Relaxed surfaces of SbLa2Te2Ba (P-3m1)

Miller indices refer to the conventional cell with roughly a = 4.7 Å, c = 11.6 Å. A slab's termination, or an adsorbate's site, needn't be the most stable one. Unless it was free, the lattice is the bulk crystal's, which may come from another functional.

A (01-12) slab (4 Ba, 8 La, 4 Sb and 8 Te atoms), relaxed in r2SCAN+rVV10:
24
Lattice="4.6742 0 0 0 14.1975 0 0 0 25.9975" pbc="T T F"
Te 2.337 7.356 7.781
Ba 0 4.745 7.94
Te 2.337 2.207 7.977
Sb 2.337 11.872 8.032
La 0 9.688 8.178
La 0 14.098 8.312
Te 0 4.566 11.328
Ba 2.337 7.08 11.27
Te 0 9.619 11.32
La 2.337 2.224 11.361
La 2.337 11.976 11.355
Sb 0 14.195 11.425
La 0 0.084 14.637
Sb 2.337 2.311 14.572
La 0 4.53 14.643
Te 2.337 6.887 14.678
Ba 0 9.425 14.728
Te 2.337 11.94 14.67
La 2.337 2.407 17.686
La 2.337 6.818 17.82
Te 0 0.101 18.02
Sb 0 4.634 17.966
Ba 2.337 11.761 18.057
Te 0 9.15 18.217

A (01-12) slab with La4Sb2Te4 beyond the crystal's formula (6 Ba, 16 La, 8 Sb and 16 Te atoms), relaxed in r2SCAN+rVV10:
46
Lattice="9.3485 0 0 0 14.1975 0 0 0 25.9975" pbc="T T F"
Ba 0.004 4.807 7.818
Te 2.282 7.504 7.809
Te 7.071 7.507 7.796
Te 2.298 2.212 8.071
Te 7.053 2.213 8.065
La 4.675 9.667 8.121
Sb 2.37 11.932 8.067
Sb 6.981 11.932 8.086
La 0.001 9.726 8.159
La 4.675 0.026 8.261
La 0.001 14.164 8.281
Ba 2.374 7.048 11.196
Ba 6.973 7.047 11.184
La 2.352 2.265 11.339
La 6.996 2.265 11.332
Te 0 4.579 11.301
Te 4.676 9.634 11.314
Te 9.345 9.617 11.346
Sb 4.677 0.008 11.408
Sb 9.345 0.014 11.425
Te 4.673 4.544 11.376
La 2.335 11.986 11.36
La 7.013 11.985 11.366
Sb 2.334 2.301 14.589
Sb 7.015 2.295 14.572
La 4.676 4.52 14.637
La 9.347 4.521 14.632
Te 2.339 11.962 14.621
La 0.015 0.044 14.665
La 4.659 0.044 14.659
Te 2.335 6.871 14.684
Te 7.015 6.888 14.652
Te 7.011 11.927 14.696
Ba 0.038 9.459 14.814
Ba 4.637 9.458 14.802
La 2.336 2.282 17.736
La 7.011 2.342 17.717
La 7.01 6.78 17.839
Te 4.713 0.097 17.927
Te 9.307 0.096 17.932
Sb 0.031 4.574 17.912
Sb 4.641 4.573 17.93
La 2.336 6.839 17.877
Te 4.73 9.002 18.188
Te 9.289 8.999 18.202
Ba 7.007 11.699 18.179

A (01-12) slab with La4Sb2Te4 beyond the crystal's formula (6 Ba, 16 La, 8 Sb and 16 Te atoms), relaxed in r2SCAN+rVV10:
46
Lattice="4.6742 0 0 0 28.395 0 0 0 25.9975" pbc="T T F"
Te 2.337 22.023 7.485
La 0 24.047 7.846
Sb 2.337 26.349 7.942
Te 2.337 2.378 8.031
Te 2.337 7.381 8.024
Ba 0 4.848 8.073
Te 2.337 16.197 8.111
La 0 0.093 8.246
Sb 2.337 11.776 8.214
La 0 14.109 8.273
La 0 9.65 8.413
Ba 2.337 21.181 10.723
Te 0 23.831 11.056
La 2.337 26.212 11.212
La 2.337 16.449 11.256
Te 0 18.725 11.267
Sb 0 0.038 11.37
La 2.337 2.274 11.419
Te 0 4.601 11.469
Ba 2.337 7.095 11.537
La 2.337 11.959 11.5
Sb 0 14.183 11.459
Te 0 9.619 11.603
Te 2.337 21.085 14.394
Sb 2.337 16.521 14.539
La 0 18.744 14.498
Ba 0 23.608 14.46
Te 2.337 26.102 14.528
La 0 0.034 14.579
Sb 2.337 2.271 14.627
Te 2.337 11.978 14.731
La 0 14.254 14.742
La 0 4.491 14.786
Te 2.337 6.873 14.941
Ba 0 9.522 15.274
La 2.337 21.053 17.584
La 2.337 16.595 17.725
La 2.337 2.215 17.751
Sb 0 18.927 17.784
Te 0 14.507 17.887
Ba 2.337 25.855 17.924
Te 0 23.322 17.973
Te 0 28.325 17.967
Sb 0 4.354 18.056
La 2.337 6.656 18.152
Te 0 8.68 18.513

A (01-12) slab with La8Sb4Te8 beyond the crystal's formula (4 Ba, 16 La, 8 Sb and 16 Te atoms), relaxed in r2SCAN+rVV10:
44
Lattice="9.3485 0 0 0 14.1975 0 0 0 25.9975" pbc="T T F"
Te 2.413 7.622 7.437
Ba 4.528 4.961 7.937
Te 6.951 7.488 7.867
Te 2.369 2.206 8.109
Te 6.943 2.241 8.091
La 0.051 9.59 8.105
La 4.655 9.678 8.104
Sb 7.046 11.949 8.054
Sb 2.308 11.979 8.084
La 9.331 0.028 8.2
La 4.684 14.165 8.235
Te 0.039 9.676 11.246
La 2.337 2.347 11.33
La 7.027 2.335 11.319
Ba 7.167 7.099 11.263
Te 4.703 9.633 11.278
La 7.05 11.883 11.335
Sb 0.008 0.024 11.381
Sb 4.689 0.009 11.402
Te 0.026 4.506 11.446
Te 4.686 4.599 11.39
La 2.333 11.882 11.352
Sb 2.329 2.285 14.617
Sb 6.996 2.299 14.596
La 0.004 4.624 14.646
Te 7 11.907 14.608
Te 2.312 12 14.551
La 4.636 4.622 14.662
Te 6.982 6.873 14.719
Ba 4.519 9.407 14.734
La 0.001 14.159 14.668
La 4.659 14.17 14.678
Te 2.298 6.829 14.752
La 2.355 2.28 17.797
La 7.002 2.341 17.762
Te 4.743 0.067 17.907
Te 9.317 0.102 17.888
Sb 0.029 4.526 17.913
Sb 4.639 4.556 17.944
La 7.03 6.827 17.893
La 2.286 6.916 17.892
Te 4.734 9.018 18.131
Ba 7.158 11.545 18.06
Te 9.273 8.884 18.56

A (01-12) slab with La4Sb2Te6 beyond the crystal's formula (6 Ba, 16 La, 8 Sb and 18 Te atoms), relaxed in r2SCAN+rVV10:
48
Lattice="9.3485 0 0 0 14.1975 0 0 0 32.2052" pbc="T T F"
Te 0.898 2.39 8.97
Ba 4.692 9.417 10.883
Te 2.427 12.116 10.884
Te 7.028 12.059 10.919
La 0.011 0.126 11.067
La 0.008 4.573 11.208
Te 2.401 6.808 11.167
Te 7.049 6.865 11.193
La 4.762 0.058 11.29
Sb 6.971 2.335 11.289
Sb 2.514 2.353 11.333
La 4.76 4.635 11.407
Ba 2.284 11.659 14.257
Ba 7.053 11.669 14.319
Te 0.002 0.052 14.377
La 2.313 6.881 14.414
Te 4.673 9.189 14.381
Te 4.66 0.016 14.481
La 2.294 2.385 14.51
La 7.008 2.384 14.485
Sb 9.346 4.614 14.47
La 7.023 6.868 14.454
Te 9.341 9.149 14.464
Sb 4.657 4.625 14.555
Sb 2.355 6.917 17.65
Te 7.019 2.393 17.741
Sb 7.014 6.927 17.735
La 0.003 9.158 17.721
La 4.717 9.157 17.695
Te 2.352 11.526 17.724
Te 2.339 2.353 17.824
La 4.698 4.661 17.791
La 9.337 4.674 17.751
Te 7.01 11.49 17.828
Ba 4.727 14.08 17.948
Ba 9.307 14.07 17.887
La 2.251 6.907 20.798
Sb 0.041 9.206 20.916
Sb 4.497 9.188 20.872
La 2.249 11.484 20.915
Te 4.611 4.734 21.038
Te 9.311 4.677 21.012
La 7.004 6.969 20.997
La 7 11.416 21.138
Ba 2.32 2.125 21.322
Te 4.584 13.623 21.321
Te 9.332 13.681 21.286
Te 6.113 9.152 23.236
